Relaxed point defects in Ge3Si (P-4m2)

Each is one defect in a periodic cell, named by the atoms that it adds and removes. Nearby atoms may have rearranged, and its site needn't be the most stable one. Unless it was free, the lattice is the bulk crystal's, which may come from another functional.

One interstitial Cd atom (CdGe36Si12), relaxed in r2SCAN:
49
Lattice="-3.9662 -7.9324 -5.6045 3.9662 -7.9324 5.6045 -7.9324 3.9662 5.6045" pbc="T T T"
Si -5.946 -5.979 -2.812
Si -1.98 -10.017 -2.697
Si -1.995 -5.856 -2.7
Ge -5.784 -3.946 -1.588
Ge -2.047 -12.009 -1.369
Ge -5.93 -7.936 -1.423
Ge -1.977 -7.935 -1.367
Ge -1.985 -3.866 -1.364
Ge -7.712 -3.959 -0.112
Ge -0.021 -11.908 -0.017
Ge -3.964 -7.935 0.046
Ge 0.005 -3.966 0.026
Ge -3.962 -3.946 0.037
Ge -0.027 -13.872 1.41
Ge -3.975 -9.926 1.441
Ge 0.01 -9.915 1.372
Ge -7.884 -5.983 1.444
Ge -3.965 -5.942 1.441
Ge -0.011 -5.936 1.426
Cd -9.868 -3.976 1.353
Ge -3.975 -1.969 1.449
Ge -0.041 -2.027 1.451
Ge -7.893 -1.93 1.451
Si -1.95 -9.874 2.742
Si -5.956 -9.911 2.792
Si 1.953 -9.933 2.778
Si 1.958 -5.954 2.795
Si -5.926 -5.945 2.836
Si -1.979 -5.943 2.81
Si -5.931 -1.962 2.835
Si -2.001 -1.994 2.835
Ge -5.919 -11.911 4.099
Ge 1.869 -7.952 4.051
Ge -5.958 -7.941 4.171
Ge -1.987 -7.933 4.152
Ge -5.94 -3.953 4.161
Ge -1.992 -3.975 4.192
Ge -5.958 0.006 4.191
Ge 3.828 -7.949 5.493
Ge -3.968 -7.919 5.604
Ge -0.014 -7.94 5.601
Ge -3.978 -3.961 5.62
Ge -7.897 -3.95 5.613
Ge -3.958 -0.013 5.607
Ge -0.046 -3.995 5.669
Ge -3.984 -5.947 7.028
Ge -3.979 -1.988 7.04
Ge -0.018 -5.979 7.056
Si -1.997 -5.982 8.396

One interstitial Cd atom (CdGe72Si24, charge +2), relaxed in r2SCAN:
97
Lattice="7.9324 0 -11.2091 3.9662 11.8987 -5.6045 7.9324 3.9662 11.2091" pbc="T T T"
Ge 9.911 7.923 -12.642
Ge 9.904 11.899 -12.64
Ge 13.881 11.895 -12.557
Ge 11.88 7.92 -11.202
Ge 11.861 11.895 -11.192
Ge 7.877 2.056 -9.776
Ge 7.931 5.966 -9.776
Ge 11.905 5.953 -9.766
Ge 7.936 9.919 -9.789
Ge 11.917 9.909 -9.78
Ge 15.858 13.884 -9.782
Si 9.916 5.969 -8.423
Si 9.924 9.887 -8.442
Si 13.89 9.91 -8.408
Si 13.888 13.876 -8.406
Si 9.918 2.101 -8.314
Ge 5.952 11.897 -7.122
Ge 10.064 11.897 -7.133
Ge 5.944 3.975 -7.035
Ge 9.92 4.079 -6.954
Ge 5.952 7.921 -7.048
Ge 9.929 7.94 -7.041
Ge 13.887 7.933 -7.041
Ge 13.909 11.897 -7.04
Ge 8.1 11.895 -5.712
Ge 7.911 3.974 -5.594
Ge 11.933 3.977 -5.587
Ge 7.936 7.892 -5.638
Ge 11.906 7.939 -5.619
Ge 11.948 11.899 -5.593
Ge 15.881 11.893 -5.606
Ge 3.97 1.987 -4.185
Ge 7.95 1.994 -4.176
Ge 3.965 5.941 -4.172
Ge 7.937 5.953 -4.16
Ge 11.894 5.976 -4.176
Ge 7.999 9.85 -4.176
Ge 3.911 9.853 -4.175
Ge 11.915 9.914 -4.176
Ge 15.87 9.917 -4.174
Cd 5.953 11.895 -4.239
Ge 11.911 13.893 -4.173
Ge 15.858 13.878 -4.175
Si 5.959 2 -2.835
Si 5.949 5.917 -2.817
Si 9.92 5.945 -2.803
Si 13.88 5.978 -2.83
Si 9.955 9.906 -2.787
Si 13.892 9.916 -2.81
Si 9.95 13.88 -2.785
Si 13.885 13.876 -2.802
Si 17.818 13.876 -2.786
Si 5.957 9.787 -2.718
Ge 13.741 3.966 -1.531
Ge 1.983 3.972 -1.441
Ge 5.956 3.956 -1.431
Ge 9.896 3.966 -1.436
Ge 5.959 7.821 -1.351
Ge 9.928 7.923 -1.427
Ge 13.874 7.943 -1.436
Ge 9.929 11.897 -1.434
Ge 13.883 11.897 -1.437
Ge 15.704 3.968 -0.109
Ge 3.965 4 -0.029
Ge 7.927 3.969 0.001
Ge 11.857 3.966 0.013
Ge 7.967 7.922 0.022
Ge 11.905 7.933 0.003
Ge 15.865 7.971 -0.03
Ge 7.971 11.891 0.012
Ge 11.908 11.89 -0.006
Ge 15.862 11.898 -0.01
Ge 4.024 2.052 1.435
Ge 7.941 5.944 1.445
Ge 11.89 5.959 1.434
Ge 7.938 9.915 1.442
Ge 11.9 9.919 1.432
Ge 11.899 13.884 1.415
Si 5.956 5.948 2.8
Si 9.917 5.94 2.807
Si 13.852 5.948 2.82
Si 9.923 9.901 2.797
Si 13.882 9.904 2.789
Si 9.915 13.847 2.772
Si 13.883 13.846 2.774
Ge 5.963 3.976 4.173
Ge 9.92 3.963 4.17
Ge 9.915 7.929 4.17
Ge 9.915 11.887 4.165
Ge 7.943 3.967 5.599
Ge 11.892 3.964 5.601
Ge 7.935 7.938 5.595
Ge 11.895 7.929 5.594
Ge 11.904 11.859 5.573
Ge 7.932 5.959 7.023
Si 9.917 5.973 8.378
Si 9.918 9.913 8.396

One interstitial Cd atom (CdGe72Si24, charge +1, atomic moments summing to 0.5 μB), relaxed in r2SCAN:
97
Lattice="7.9324 0 -11.2091 3.9662 11.8987 -5.6045 7.9324 3.9662 11.2091" pbc="T T T"
Ge 9.917 7.922 -12.645
Ge 9.917 11.899 -12.641
Ge 13.883 11.89 -12.569
Ge 11.886 7.914 -11.203
Ge 11.876 11.895 -11.186
Ge 7.883 2.046 -9.783
Ge 7.936 5.965 -9.786
Ge 11.901 5.955 -9.767
Ge 7.942 9.919 -9.794
Ge 11.918 9.901 -9.786
Ge 15.862 13.886 -9.792
Si 9.933 9.884 -8.454
Si 9.918 5.969 -8.428
Si 13.896 9.906 -8.415
Si 13.893 13.88 -8.411
Si 9.918 2.082 -8.329
Ge 10.076 11.902 -7.161
Ge 9.926 7.945 -7.05
Ge 5.958 11.897 -7.114
Ge 5.949 3.975 -7.039
Ge 9.925 4.064 -6.977
Ge 5.955 7.925 -7.048
Ge 13.891 7.932 -7.044
Ge 13.922 11.896 -7.049
Ge 8.124 11.895 -5.727
Ge 7.922 3.974 -5.603
Ge 11.931 3.98 -5.596
Ge 7.94 7.898 -5.634
Ge 11.902 7.943 -5.63
Ge 11.956 11.898 -5.613
Ge 15.891 11.892 -5.616
Cd 5.963 11.891 -4.26
Ge 3.976 1.986 -4.193
Ge 7.955 2.004 -4.183
Ge 3.97 5.942 -4.175
Ge 7.935 5.951 -4.166
Ge 11.891 5.981 -4.189
Ge 3.924 9.861 -4.18
Ge 7.994 9.859 -4.18
Ge 11.919 9.92 -4.188
Ge 15.876 9.917 -4.18
Ge 11.918 13.885 -4.181
Ge 15.867 13.88 -4.183
Si 5.969 2.008 -2.852
Si 5.953 5.913 -2.82
Si 9.92 5.949 -2.809
Si 13.872 5.979 -2.846
Si 9.955 9.907 -2.797
Si 13.894 9.919 -2.822
Si 9.953 13.881 -2.795
Si 13.893 13.877 -2.813
Si 17.83 13.876 -2.793
Si 5.958 9.787 -2.727
Ge 13.737 3.972 -1.548
Ge 1.986 3.969 -1.439
Ge 5.955 3.956 -1.44
Ge 9.896 3.969 -1.44
Ge 5.961 7.822 -1.357
Ge 9.93 7.926 -1.431
Ge 13.877 7.945 -1.449
Ge 9.928 11.897 -1.438
Ge 13.885 11.899 -1.445
Ge 15.695 3.965 -0.119
Ge 3.97 3.994 -0.024
Ge 7.926 3.965 -0.006
Ge 11.858 3.966 0
Ge 7.966 7.911 0.018
Ge 11.91 7.93 -0.004
Ge 15.861 7.963 -0.032
Ge 7.965 11.889 0.009
Ge 11.909 11.889 -0.011
Ge 15.866 11.899 -0.016
Ge 15.864 15.86 -0.012
Ge 4.023 2.045 1.432
Ge 7.943 5.94 1.443
Ge 11.895 5.955 1.43
Ge 7.945 9.908 1.433
Ge 11.906 9.917 1.427
Ge 11.902 13.882 1.413
Si 5.956 5.948 2.796
Si 9.921 5.937 2.799
Si 13.858 5.949 2.813
Si 9.927 9.9 2.789
Si 13.889 9.908 2.787
Si 9.911 13.849 2.76
Si 13.887 13.853 2.772
Ge 5.966 3.974 4.17
Ge 9.923 3.963 4.164
Ge 9.922 7.928 4.165
Ge 9.923 11.889 4.155
Ge 7.946 3.966 5.596
Ge 7.94 7.937 5.59
Ge 11.902 7.929 5.592
Ge 11.905 11.865 5.576
Ge 7.935 5.959 7.02
Si 9.922 5.968 8.377
Si 9.922 9.91 8.396
